Relaxed surfaces of Nb4AlC2 (P63/mmc)

Miller indices refer to the conventional cell with roughly a = 3.1 Å, c = 23.8 Å. A slab's termination, or an adsorbate's site, needn't be the most stable one. Unless it was free, the lattice is the bulk crystal's, which may come from another functional.

A (10-10) slab (8 Al, 16 C and 32 Nb atoms), relaxed in r2SCAN with the first 24 atoms held:
56
Lattice="3.1192 0 0 0 23.9871 0 0 0 27.386" pbc="T T F"
Nb 1.56 1.281 11.892
Al 1.56 5.997 11.892
Nb 1.56 10.712 11.892
C 1.56 14.513 11.892
C 1.56 21.468 11.892
C 0 2.519 12.793
C 0 9.474 12.793
Nb 0 13.275 12.793
Al 0 17.99 12.793
Nb 0 22.706 12.793
Nb 1.56 3.752 13.693
Nb 1.56 8.242 13.693
Nb 1.56 15.745 13.693
Nb 1.56 20.235 13.693
Nb 0 1.281 14.593
Al 0 5.997 14.593
Nb 0 10.712 14.593
C 0 14.513 14.593
C 0 21.468 14.593
C 1.56 2.519 15.494
C 1.56 9.474 15.494
Nb 1.56 13.275 15.494
Al 1.56 17.99 15.494
Nb 1.56 22.706 15.494
Al 0 17.99 7.557
Nb 1.56 15.829 8.466
Nb 1.56 20.152 8.466
C 0 14.491 9.053
C 0 21.49 9.053
Nb 0 1.221 9.479
Nb 0 10.773 9.479
C 1.56 2.594 10.004
C 1.56 9.399 10.004
Nb 1.56 13.364 10.025
Nb 1.56 22.617 10.025
Al 1.56 17.99 10.209
Nb 0 3.711 11.011
Nb 0 8.283 11.011
Nb 0 15.76 11.021
Nb 0 20.22 11.021
Nb 0 3.767 16.365
Nb 0 8.227 16.365
Nb 0 15.704 16.375
Nb 0 20.276 16.375
Al 1.56 5.997 17.177
Nb 1.56 1.37 17.361
Nb 1.56 10.623 17.361
C 1.56 14.588 17.382
C 1.56 21.393 17.382
Nb 0 13.214 17.907
Nb 0 22.766 17.907
C 0 2.497 18.333
C 0 9.496 18.333
Nb 1.56 3.835 18.92
Nb 1.56 8.158 18.92
Al 0 5.997 19.829

A (10-11) slab (8 Al, 16 C and 32 Nb atoms), relaxed in r2SCAN with the first 28 atoms held:
56
Lattice="3.1192 0 0 1.5596 24.1387 0 0 0 28.649" pbc="T T F"
C 3.119 8.609 11.806
Nb 1.56 2.821 12.06
Nb 3.119 12.385 12.231
C 1.56 20.628 12.253
Nb 1.56 7.283 12.562
Nb 3.119 0.265 12.678
Al 3.119 17.071 12.759
Al 3.119 4.951 13.206
Nb 3.119 21.757 13.286
Nb 1.56 14.74 13.402
C 1.56 1.395 13.712
Nb 3.119 9.638 13.734
Nb 1.56 19.201 13.905
C 3.119 13.414 14.159
C 1.56 8.306 14.49
Nb 3.119 2.519 14.744
Nb 1.56 12.083 14.915
C 3.119 20.325 14.937
Nb 3.119 6.981 15.247
Al 1.56 16.769 15.443
Nb 3.119 24.102 15.363
Al 1.56 4.649 15.89
Nb 1.56 21.455 15.971
Nb 3.119 14.437 16.087
C 3.119 1.093 16.396
Nb 1.56 9.335 16.418
Nb 3.119 18.899 16.589
C 1.56 13.112 16.843
Al 3.119 17.543 7.663
Nb 1.56 15.235 8.254
C 3.119 13.828 8.709
Nb 1.56 19.678 8.713
C 3.119 20.958 9.428
Nb 1.56 12.669 9.629
Al 1.56 17.317 10.183
Nb 1.56 0.487 10.283
Nb 1.56 21.969 10.519
Nb 3.119 15.016 10.738
C 3.119 1.8 10.952
Nb 1.56 9.985 11.236
Nb 3.119 19.472 11.238
C 1.56 13.71 11.505
C 3.119 8.01 17.144
Nb 1.56 2.248 17.411
Nb 3.119 11.736 17.413
C 1.56 19.921 17.696
Nb 1.56 6.705 17.911
Nb 1.56 23.89 18.13
Nb 3.119 21.234 18.366
Al 3.119 4.404 18.466
Nb 3.119 9.051 19.02
C 1.56 0.762 19.221
Nb 3.119 2.042 19.936
C 1.56 7.892 19.94
Nb 3.119 6.485 20.395
Al 1.56 4.177 20.986

A (10-16) slab (10 Al, 20 C and 40 Nb atoms), relaxed in r2SCAN:
70
Lattice="3.1192 0 0 0 28.9494 0 0 0 26.8808" pbc="T T F"
C 1.56 15.068 8.048
C 0 0.415 8.176
Nb 0 13.623 8.314
Nb 0 16.536 8.296
Nb 1.56 21.873 8.498
Al 1.56 18.865 8.773
Nb 0 27.509 8.883
Nb 0 24.386 9.176
Nb 1.56 1.07 9.318
Al 1.56 4.001 9.454
C 1.56 7.922 9.701
C 0 22.318 9.841
Nb 0 6.423 9.909
Nb 0 9.397 9.874
C 1.56 28.029 10.257
Nb 1.56 12.008 10.41
C 0 13.532 10.405
Nb 1.56 15.087 10.373
Nb 0 20.276 10.668
Al 0 17.443 10.945
Nb 1.56 25.942 11.088
Nb 1.56 22.83 11.29
Al 0 2.478 11.478
Nb 0 28.541 11.716
Nb 1.56 7.887 12.036
Nb 1.56 4.829 12.144
C 0 6.368 12.071
C 1.56 20.809 12.123
C 0 26.502 12.513
Nb 0 10.464 12.623
C 1.56 11.998 12.562
Nb 0 13.553 12.563
Nb 1.56 18.777 12.905
Al 1.56 15.914 13.132
Nb 0 24.459 13.342
Nb 0 21.341 13.539
Al 1.56 0.937 13.749
Nb 1.56 27.023 13.976
Nb 0 3.297 14.318
C 1.56 4.852 14.319
Nb 0 6.387 14.258
C 0 19.298 14.368
Nb 1.56 12.021 14.737
Nb 1.56 8.964 14.845
C 0 10.483 14.809
C 1.56 24.991 14.757
Nb 0 17.259 15.165
Al 0 14.372 15.403
Nb 1.56 22.97 15.591
Nb 1.56 19.858 15.792
Al 0 28.357 15.936
Nb 0 25.524 16.212
Nb 1.56 1.764 16.507
C 0 3.319 16.476
Nb 1.56 4.842 16.47
C 1.56 17.771 16.624
Nb 0 7.454 17.007
Nb 0 10.427 16.972
C 0 23.482 17.04
C 1.56 8.929 17.18
Al 1.56 12.849 17.427
Nb 1.56 15.781 17.563
Nb 0 21.414 17.705
Nb 0 18.291 17.998
Al 1.56 26.935 18.108
Nb 1.56 23.927 18.383
Nb 0 0.315 18.584
Nb 0 3.228 18.566
C 0 16.435 18.705
C 1.56 1.783 18.832

A (10-12) slab (8 Al, 16 C and 32 Nb atoms), relaxed in r2SCAN with the first 28 atoms held:
56
Lattice="3.1192 0 0 0 24.5879 0 0 0 28.3415" pbc="T T F"
Nb 1.56 1.88 11.674
Nb 0 14.174 11.674
Nb 0 23.859 12.01
C 0 7.66 12.053
C 1.56 12.773 12.282
Nb 1.56 21.162 12.325
Nb 1.56 6.26 12.661
Nb 0 18.554 12.661
Nb 0 11.367 12.888
Al 0 3.872 13.046
C 1.56 0.281 13.16
C 1.56 19.558 13.81
Al 0 15.968 13.924
Nb 0 8.472 14.082
Nb 0 1.286 14.309
Nb 1.56 13.58 14.309
Nb 1.56 23.266 14.645
C 1.56 7.066 14.688
C 0 12.18 14.917
Nb 0 20.568 14.96
Nb 0 5.666 15.296
Nb 1.56 17.96 15.296
Nb 1.56 10.774 15.523
Al 1.56 3.278 15.681
C 0 24.276 15.795
C 0 18.965 16.445
Al 1.56 15.374 16.559
Nb 1.56 7.879 16.717
Nb 0 19.579 7.62
C 1.56 20.742 8.401
Al 0 16.97 8.832
Nb 1.56 14.637 9.211
C 0 13.193 9.533
Nb 0 21.655 9.596
Nb 1.56 24.336 9.658
Nb 1.56 19.094 10.037
Nb 1.56 11.949 10.325
C 0 0.985 10.462
C 0 20.154 11.176
Al 1.56 16.554 11.318
Nb 1.56 9.102 11.666
Nb 1.56 0.734 16.931
Nb 0 12.894 16.943
C 0 6.491 17.29
Nb 1.56 20.132 17.315
Nb 0 22.77 17.379
C 1.56 11.612 17.691
Nb 1.56 5.109 17.912
Nb 0 10.17 18.063
Al 0 2.764 18.21
C 1.56 23.65 18.578
Nb 0 7.338 19.27
Nb 0 0.259 19.421
C 1.56 6.078 20.055
Nb 0 4.631 20.355
Al 1.56 2.272 20.691

A (20-23) slab (16 Al, 32 C and 64 Nb atoms), relaxed in r2SCAN with the first 62 atoms held:
112
Lattice="3.1192 0 0 1.5596 48.6538 0 0 0 29.2776" pbc="T T F"
Nb 3.119 24.315 11.78
Nb 1.56 9.513 12.019
Nb 3.119 14.626 11.969
Nb 3.119 36.441 12.002
Nb 1.56 31.329 12.051
Nb 1.56 21.639 12.241
C 1.56 44.67 12.478
Nb 1.56 2.35 12.635
Al 3.119 28.965 12.565
C 3.119 8.142 12.7
C 1.56 13.26 12.652
Nb 3.119 19.053 12.717
Al 3.119 41.091 12.787
C 1.56 25.386 12.874
Nb 1.56 48.417 13.111
Nb 3.119 11.889 13.333
Nb 1.56 38.728 13.301
Nb 1.56 6.777 13.383
Nb 3.119 33.615 13.351
Nb 3.119 45.741 13.573
C 1.56 20.118 13.81
Al 3.119 4.413 13.897
Nb 3.119 26.452 13.967
C 1.56 32.244 14.032
C 3.119 37.362 13.984
Nb 1.56 43.155 14.049
Al 3.119 16.539 14.119
C 1.56 0.834 14.206
Nb 1.56 23.865 14.443
Nb 1.56 14.176 14.633
Nb 3.119 9.063 14.682
Nb 3.119 30.879 14.715
Nb 1.56 35.991 14.665
Nb 3.119 21.189 14.904
C 3.119 44.22 15.142
Al 1.56 28.515 15.229
Nb 3.119 1.9 15.299
C 3.119 12.81 15.315
C 1.56 7.692 15.364
Nb 1.56 18.603 15.381
C 3.119 24.936 15.537
Al 1.56 40.641 15.451
Nb 3.119 47.967 15.775
Nb 3.119 6.327 16.047
Nb 1.56 11.439 15.997
Nb 1.56 33.165 16.014
Nb 3.119 38.278 15.965
Nb 1.56 45.291 16.236
C 3.119 19.668 16.474
Al 1.56 3.963 16.56
Nb 1.56 26.002 16.63
C 1.56 36.912 16.647
C 3.119 31.794 16.696
Nb 3.119 42.705 16.712
Al 1.56 16.089 16.782
C 3.119 0.384 16.869
Nb 3.119 23.415 17.107
Nb 1.56 8.613 17.346
Nb 3.119 13.726 17.296
Nb 3.119 35.541 17.329
Nb 1.56 30.429 17.378
Nb 1.56 20.739 17.568
Nb 3.119 19.782 7.613
Al 3.119 41.83 7.733
Nb 1.56 39.488 8.186
C 1.56 20.986 8.327
C 3.119 38.057 8.567
Nb 1.56 43.91 8.892
Al 3.119 17.245 8.991
Nb 1.56 24.631 9.409
Nb 1.56 36.848 9.424
Nb 1.56 14.935 9.493
Nb 3.119 21.963 9.469
C 3.119 45.151 9.674
C 3.119 13.508 9.89
Nb 1.56 19.443 10.061
C 3.119 25.917 10.137
Al 1.56 41.471 10.23
Nb 1.56 0.114 10.733
Nb 1.56 12.295 10.739
Nb 3.119 39.142 10.653
Nb 1.56 34.047 10.838
Nb 1.56 46.102 10.819
C 3.119 20.569 11.14
Nb 1.56 26.854 11.31
C 3.119 32.607 11.257
C 1.56 37.799 11.352
Nb 3.119 43.57 11.401
C 3.119 1.39 11.473
Al 1.56 16.978 11.492
Al 3.119 28.09 17.791
Nb 1.56 1.485 17.947
C 1.56 43.664 17.874
C 3.119 7.256 17.995
C 1.56 12.453 18.097
C 1.56 24.363 18.277
Nb 3.119 11.019 18.522
Nb 1.56 47.606 18.529
Nb 3.119 32.742 18.619
Nb 3.119 44.94 18.614
Nb 1.56 5.912 18.694
Al 3.119 3.584 19.117
Nb 3.119 25.583 19.091
C 1.56 31.518 19.463
C 3.119 48.557 19.673
Nb 3.119 30.081 19.832
Nb 3.119 8.209 19.92
Al 1.56 27.706 20.23
Nb 3.119 1.144 20.455
C 1.56 6.998 20.779
Nb 3.119 5.568 21.161
Al 1.56 3.226 21.613

A (10-13) slab (8 Al, 16 C and 32 Nb atoms), relaxed in r2SCAN with the first 22 atoms held:
56
Lattice="3.1192 0 0 1.5596 25.319 0 0 0 27.4185" pbc="T T F"
C 1.56 11.732 11.53
Nb 3.119 10.271 11.987
Nb 3.119 0.096 12.351
Nb 1.56 20.07 12.446
Nb 3.119 22.786 12.413
Nb 3.119 17.441 12.508
Nb 3.119 7.267 12.873
C 1.56 5.806 13.329
Al 3.119 14.738 13.496
Nb 1.56 12.323 13.631
C 1.56 23.671 13.663
Nb 3.119 4.35 13.788
C 1.56 18.321 13.756
Al 1.56 1.935 13.923
C 3.119 10.867 14.089
Nb 1.56 9.406 14.546
Nb 3.119 24.551 14.91
Nb 3.119 19.206 15.005
Nb 1.56 21.921 14.972
Nb 1.56 16.577 15.068
Nb 1.56 6.402 15.432
C 3.119 4.941 15.889
Nb 3.119 18.973 7.603
Al 3.119 16.249 8.542
C 1.56 20.054 8.494
Nb 1.56 13.888 8.671
C 3.119 12.419 8.842
Nb 1.56 11.091 9.498
Nb 3.119 20.836 9.78
Nb 1.56 18.245 9.953
Nb 1.56 23.496 10.116
Nb 1.56 8.139 10.449
C 3.119 6.658 10.635
Al 1.56 15.583 10.969
Nb 3.119 13.175 11.073
C 3.119 24.613 11.055
Nb 1.56 5.302 11.245
C 3.119 19.185 11.198
Al 3.119 2.837 11.466
Al 1.56 13.836 15.952
Nb 3.119 11.371 16.174
C 3.119 22.807 16.221
Nb 1.56 3.498 16.346
Al 3.119 1.09 16.449
C 3.119 17.379 16.363
C 1.56 10.015 16.783
Nb 3.119 8.534 16.969
Nb 1.56 18.496 17.302
Nb 1.56 23.747 17.465
Nb 3.119 21.156 17.639
Nb 3.119 5.582 17.92
C 1.56 4.254 18.577
Nb 3.119 2.785 18.747
Al 1.56 0.424 18.877
C 1.56 21.938 18.925
Nb 3.119 23.019 19.816

A (20-21) slab (16 Al, 32 C and 64 Nb atoms), relaxed in r2SCAN with the first 64 atoms held:
112
Lattice="3.1192 0 0 1.5596 48.0501 0 0 0 29.3888" pbc="T T F"
C 1.56 14.135 11.69
Nb 1.56 46.366 11.701
Nb 3.119 31.874 11.786
C 3.119 2.11 11.914
C 1.56 21.08 12.081
Nb 3.119 39.366 12.208
C 3.119 9.054 12.305
Nb 1.56 24.874 12.294
Nb 3.119 12.849 12.519
Nb 3.119 43.849 12.461
Al 1.56 29.582 12.559
Al 3.119 17.557 12.784
Nb 1.56 34.29 12.824
Nb 1.56 3.29 12.883
Nb 3.119 22.265 13.049
C 1.56 38.085 13.038
Nb 1.56 7.773 13.135
C 3.119 26.059 13.263
C 1.56 45.029 13.429
Nb 3.119 0.773 13.643
Nb 1.56 15.265 13.557
C 3.119 33.003 13.654
Nb 1.56 19.748 13.809
Al 3.119 5.481 13.908
Nb 3.119 36.798 13.867
Al 3.119 41.506 14.133
Nb 3.119 10.189 14.173
Nb 1.56 27.24 14.231
C 3.119 13.984 14.387
Nb 3.119 46.214 14.398
Nb 1.56 31.722 14.483
C 1.56 1.958 14.611
C 3.119 20.928 14.778
Nb 1.56 39.214 14.905
C 1.56 8.902 15.002
Nb 3.119 24.722 14.991
Nb 1.56 12.697 15.216
Nb 1.56 43.697 15.158
Al 3.119 29.43 15.256
Al 1.56 17.405 15.481
Nb 3.119 34.138 15.521
Nb 3.119 3.139 15.58
Nb 1.56 22.113 15.746
C 3.119 37.933 15.735
Nb 3.119 7.621 15.832
C 1.56 25.908 15.96
C 3.119 44.877 16.126
Nb 1.56 0.621 16.34
Nb 3.119 15.113 16.254
C 1.56 32.852 16.351
Nb 3.119 19.596 16.506
Al 1.56 5.329 16.605
Nb 1.56 36.646 16.564
Al 1.56 41.354 16.83
Nb 1.56 10.037 16.87
Nb 3.119 27.088 16.928
C 1.56 13.832 17.084
Nb 1.56 46.062 17.095
Nb 3.119 31.57 17.18
C 3.119 1.807 17.308
C 1.56 20.776 17.475
Nb 3.119 39.062 17.602
C 3.119 8.751 17.699
Nb 1.56 24.57 17.688
Al 3.119 17.743 7.654
Nb 1.56 15.476 8.376
Nb 1.56 19.928 8.59
C 3.119 14.096 8.911
Al 3.119 41.841 8.978
C 3.119 21.243 9.235
Nb 1.56 39.58 9.684
Nb 1.56 12.987 9.89
Nb 3.119 24.942 9.891
Nb 1.56 44.001 9.952
Al 1.56 17.66 10.19
C 3.119 38.203 10.185
Nb 1.56 22.312 10.267
Nb 3.119 34.463 10.415
C 1.56 26.29 10.483
C 3.119 45.297 10.631
Nb 3.119 15.395 10.871
C 1.56 33.063 10.863
Nb 3.119 19.868 11.131
Nb 1.56 37.03 11.104
Nb 1.56 0.848 11.215
Al 1.56 41.665 11.537
Nb 3.119 27.349 11.55
Nb 1.56 10.4 11.662
Nb 3.119 12.486 17.727
Nb 3.119 43.587 17.839
Al 1.56 29.271 17.851
Nb 3.119 22.038 18.173
Nb 1.56 3.018 18.258
Nb 1.56 33.906 18.285
Nb 1.56 7.491 18.517
C 1.56 37.873 18.526
C 3.119 25.64 18.758
C 1.56 44.646 18.906
Nb 3.119 36.474 18.974
Nb 3.119 0.574 19.122
Al 3.119 5.226 19.199
C 3.119 32.733 19.204
Nb 1.56 26.935 19.437
Nb 3.119 9.899 19.499
Nb 3.119 45.994 19.498
Nb 1.56 31.357 19.705
C 1.56 1.643 20.154
Al 3.119 29.095 20.411
C 1.56 8.79 20.478
Nb 3.119 2.958 20.799
Nb 3.119 7.41 21.013
Al 1.56 5.143 21.735

A (10-14) slab (10 Al, 20 C and 40 Nb atoms), relaxed in r2SCAN with the first 28 atoms held:
70
Lattice="3.1192 0 0 0 26.3084 0 0 0 27.7137" pbc="T T F"
C 0 23.428 11.608
Nb 0 6.069 11.689
C 1.56 4.57 12.001
Al 1.56 0.66 12.215
Nb 0 3.077 12.316
Nb 0 16.231 12.316
Nb 1.56 18.853 12.51
Nb 0 21.559 12.741
Nb 1.56 11.028 12.935
Nb 1.56 24.182 12.935
Al 0 13.444 13.036
C 0 9.534 13.25
Nb 1.56 8.035 13.562
C 1.56 16.985 13.643
C 1.56 22.318 14.071
Nb 1.56 4.96 14.152
C 0 3.461 14.464
Al 0 25.859 14.678
Nb 1.56 1.967 14.779
Nb 1.56 15.121 14.779
Nb 0 17.744 14.973
Nb 1.56 20.45 15.204
Nb 0 9.918 15.398
Nb 0 23.073 15.398
Al 1.56 12.335 15.499
C 1.56 8.425 15.712
Nb 0 6.926 16.025
C 0 15.875 16.106
Nb 0 18.258 7.624
C 0 11.574 8.195
Nb 1.56 13.054 8.178
Al 0 15.439 8.254
C 1.56 19.244 8.62
Nb 1.56 10.188 8.719
Nb 1.56 7.146 9.337
C 1.56 24.391 9.299
C 0 5.663 9.387
Al 0 1.774 9.849
Nb 1.56 4.26 9.867
Nb 1.56 17.285 9.866
Nb 0 19.901 9.971
Nb 1.56 22.676 10.308
Nb 0 25.225 10.304
Nb 0 12.093 10.484
Al 1.56 14.522 10.612
C 1.56 10.604 10.819
Nb 0 9.11 11.128
C 0 18.094 11.195
C 0 21.178 16.54
Nb 0 3.877 16.59
C 1.56 2.381 16.898
Al 1.56 24.78 17.09
Nb 0 0.892 17.236
Nb 1.56 16.901 17.31
Nb 0 14.225 17.438
Nb 1.56 8.754 17.842
Al 0 11.277 17.836
Nb 1.56 22.003 17.831
Nb 0 19.371 17.874
C 0 7.348 18.322
Nb 1.56 5.859 18.368
C 1.56 15.072 18.69
Nb 1.56 2.789 18.997
C 1.56 20.277 19.099
Al 0 23.822 19.424
C 0 1.397 19.516
Nb 1.56 26.22 19.544
Nb 0 16.305 19.621
Nb 0 20.979 20.34
Nb 1.56 18.509 20.361

A (10-14) slab (10 Al, 20 C and 40 Nb atoms), relaxed in r2SCAN with the first 28 atoms held:
70
Lattice="3.1192 0 0 0 26.3084 0 0 0 27.7137" pbc="T T F"
C 0 23.428 11.608
Nb 0 6.069 11.689
C 1.56 4.57 12.001
Al 1.56 0.66 12.215
Nb 0 3.077 12.316
Nb 0 16.231 12.316
Nb 1.56 18.853 12.51
Nb 0 21.559 12.741
Nb 1.56 11.028 12.935
Nb 1.56 24.182 12.935
Al 0 13.444 13.036
C 0 9.534 13.25
Nb 1.56 8.035 13.562
C 1.56 16.985 13.643
C 1.56 22.318 14.071
Nb 1.56 4.96 14.152
C 0 3.461 14.464
Al 0 25.859 14.678
Nb 1.56 1.967 14.779
Nb 1.56 15.121 14.779
Nb 0 17.744 14.973
Nb 1.56 20.45 15.204
Nb 0 9.918 15.398
Nb 0 23.073 15.398
Al 1.56 12.335 15.499
C 1.56 8.425 15.712
Nb 0 6.926 16.025
C 0 15.875 16.106
Nb 0 18.139 7.537
C 0 11.543 8.199
Nb 1.56 13.023 8.179
Nb 0 23.211 8.171
Al 0 15.391 8.29
C 1.56 19.118 8.511
Nb 1.56 10.157 8.724
C 1.56 24.347 9.017
Nb 1.56 7.13 9.331
C 0 5.643 9.387
Nb 0 19.879 9.82
Al 0 1.734 9.867
Nb 1.56 4.241 9.871
Nb 1.56 17.262 9.876
Nb 0 25.124 10.314
Nb 1.56 22.456 10.367
Nb 0 12.079 10.486
Al 1.56 14.502 10.628
C 1.56 10.591 10.821
Nb 0 9.098 11.131
C 0 18.125 11.169
C 0 21.179 16.545
Nb 0 3.897 16.582
C 1.56 2.404 16.893
Al 1.56 24.801 17.085
Nb 0 0.916 17.227
Nb 1.56 16.847 17.347
Nb 0 14.18 17.399
Nb 1.56 8.754 17.842
Al 0 11.261 17.846
Nb 1.56 22.042 17.838
Nb 0 19.424 17.894
C 0 7.352 18.326
Nb 1.56 5.865 18.382
C 1.56 14.957 18.697
Nb 1.56 2.838 18.99
C 1.56 20.185 19.203
Al 0 23.912 19.424
C 0 1.452 19.515
Nb 0 16.093 19.543
Nb 1.56 26.28 19.534
Nb 0 21.164 20.177

A (1 0 -1 11) slab (14 Al, 28 C and 56 Nb atoms), relaxed in r2SCAN:
98
Lattice="3.1192 0 0 1.5596 38.1878 0 0 0 25.9089" pbc="T T F"
Nb 1.56 18.274 6.887
C 3.119 19.737 7.07
Nb 1.56 21.049 7.743
Al 1.56 24.731 7.651
Nb 1.56 32.493 7.66
C 1.56 30.458 7.775
Nb 1.56 28.38 7.869
Nb 3.119 1.432 8.128
Nb 3.119 8.708 8.191
C 1.56 37.63 8.27
C 1.56 10.173 8.412
Nb 1.56 35.558 8.443
Nb 3.119 16.023 8.497
Al 3.119 4.289 8.761
C 1.56 17.458 8.838
Nb 3.119 11.578 8.943
Al 3.119 23.001 8.936
Nb 3.119 18.974 9.282
C 3.119 28.318 9.309
Nb 3.119 30.502 9.251
Nb 3.119 26.121 9.416
Nb 1.56 6.512 9.79
Nb 3.119 37.758 9.775
C 3.119 35.566 9.9
Nb 1.56 13.909 10.133
Nb 3.119 33.392 10.055
C 3.119 8.007 10.195
Al 1.56 2.337 10.35
C 3.119 15.392 10.525
Al 1.56 21.057 10.548
Nb 1.56 9.483 10.599
Nb 1.56 16.888 10.933
Nb 1.56 28.336 10.85
C 1.56 26.156 10.991
Nb 1.56 23.961 11.088
Nb 1.56 35.649 11.448
Nb 3.119 4.421 11.586
C 1.56 33.456 11.58
Nb 1.56 31.294 11.756
C 1.56 5.924 11.904
Nb 3.119 11.819 11.855
Al 3.119 0.274 12.096
C 1.56 13.308 12.218
Al 3.119 18.993 12.156
Nb 3.119 7.405 12.276
Nb 3.119 26.202 12.51
Nb 3.119 14.805 12.638
C 3.119 24.013 12.633
Nb 3.119 21.819 12.78
Nb 3.119 33.538 13.129
Nb 1.56 2.364 13.271
C 3.119 31.344 13.276
Nb 3.119 29.155 13.399
Nb 1.56 9.764 13.633
C 3.119 3.861 13.691
Al 1.56 16.895 13.813
Al 3.119 36.364 13.753
C 3.119 11.245 14.005
Nb 1.56 5.35 14.054
Nb 1.56 24.063 14.153
Nb 1.56 12.748 14.323
C 1.56 21.9 14.329
Nb 1.56 19.707 14.461
Nb 1.56 31.395 14.821
C 1.56 29.201 14.917
Nb 3.119 0.281 14.975
Nb 1.56 27.021 15.059
Nb 3.119 7.686 15.31
C 1.56 1.777 15.384
Al 1.56 34.3 15.361
Al 3.119 14.832 15.559
C 1.56 9.162 15.713
Nb 3.119 3.26 15.776
Nb 3.119 21.965 15.854
C 3.119 19.791 16.008
Nb 3.119 10.657 16.119
Nb 3.119 17.599 16.133
Nb 3.119 29.235 16.493
C 3.119 27.039 16.6
Nb 3.119 36.383 16.627
Nb 3.119 24.855 16.658
Nb 1.56 5.591 16.966
Al 3.119 32.355 16.973
Al 1.56 12.88 17.148
C 1.56 37.899 17.071
Nb 1.56 1.146 17.412
C 3.119 6.996 17.497
Nb 1.56 19.799 17.466
C 1.56 17.726 17.639
Nb 1.56 8.461 17.718
Nb 1.56 15.737 17.781
Nb 1.56 26.977 18.04
C 1.56 24.898 18.134
Nb 1.56 22.864 18.249
Nb 1.56 34.308 18.166
Al 1.56 30.625 18.258
C 3.119 35.62 18.839
Nb 1.56 37.083 19.022

A (1 0 -1 12) slab (14 Al, 28 C and 56 Nb atoms), relaxed in r2SCAN with the first 37 atoms held:
98
Lattice="3.1192 0 0 0 40.3254 0 0 0 26.0278" pbc="T T F"
C 0 27.246 10.919
Nb 0 4.902 10.999
Nb 0 25.065 10.999
Al 0 0.672 11.337
Nb 1.56 12.963 11.296
C 1.56 6.359 11.454
C 0 14.423 11.755
Nb 0 7.82 11.914
Al 1.56 20.111 11.873
Nb 1.56 15.88 12.21
Nb 1.56 36.043 12.21
C 1.56 33.862 12.291
Nb 1.56 27.259 12.45
Nb 1.56 31.678 12.367
C 1.56 25.075 12.526
Nb 1.56 2.731 12.606
Nb 1.56 22.894 12.606
Nb 0 10.791 12.902
Al 1.56 38.826 12.944
C 0 4.188 13.061
C 1.56 12.252 13.362
Nb 1.56 5.648 13.521
Al 0 17.939 13.479
Nb 0 13.709 13.817
Nb 0 33.872 13.817
C 0 31.691 13.898
Nb 0 29.507 13.974
C 0 22.903 14.132
Nb 0 25.087 14.056
Nb 0 0.56 14.213
Nb 0 20.722 14.213
Nb 1.56 8.62 14.509
Al 0 36.654 14.551
C 1.56 2.017 14.668
C 0 10.08 14.969
Nb 0 3.477 15.128
Al 1.56 15.768 15.086
C 0 0.024 7.509
Nb 0 2.034 7.454
Nb 0 38.298 7.616
Nb 0 29.547 7.839
C 0 31.571 7.784
Nb 0 33.649 7.927
Nb 0 9.402 7.951
C 1.56 10.854 8.113
Al 0 4.893 8.179
Nb 1.56 17.377 8.185
C 0 18.836 8.393
Nb 0 12.17 8.774
Nb 1.56 0.099 9.009
Nb 1.56 20.129 9.093
Al 1.56 23.903 9.084
Nb 1.56 36.075 9.143
C 1.56 38.237 9.063
C 1.56 29.4 9.273
Nb 1.56 31.606 9.253
Nb 1.56 7.079 9.397
Nb 1.56 27.262 9.433
Al 1.56 2.853 9.685
Nb 0 15.099 9.704
C 0 8.522 9.868
C 1.56 16.534 10.131
Nb 1.56 10.026 10.329
Al 0 22.106 10.332
Nb 0 18.021 10.599
Nb 0 38.236 10.605
Nb 0 33.882 10.718
C 0 36.058 10.679
Nb 0 29.439 10.823
Nb 1.56 11.559 15.375
Nb 1.56 31.699 15.436
C 1.56 29.519 15.513
Nb 1.56 27.312 15.566
Nb 1.56 22.886 15.676
Nb 1.56 18.53 15.791
C 1.56 20.721 15.754
Nb 1.56 38.747 15.82
Nb 0 6.405 16.092
Al 1.56 34.683 16.07
C 0 40.231 16.292
C 1.56 7.908 16.544
Nb 1.56 1.34 16.723
Al 0 13.621 16.71
Nb 0 25.314 16.906
Nb 0 29.414 16.934
Nb 0 9.362 17.024
C 0 27.381 17.048
Nb 0 20.643 17.196
Nb 0 16.566 17.321
C 0 18.582 17.285
Al 0 32.928 17.334
Nb 0 36.634 17.328
Nb 1.56 4.242 17.665
C 1.56 37.931 18.028
Al 1.56 11.462 18.155
Nb 0 39.386 18.237
C 0 5.562 18.309
Nb 1.56 7.018 18.455
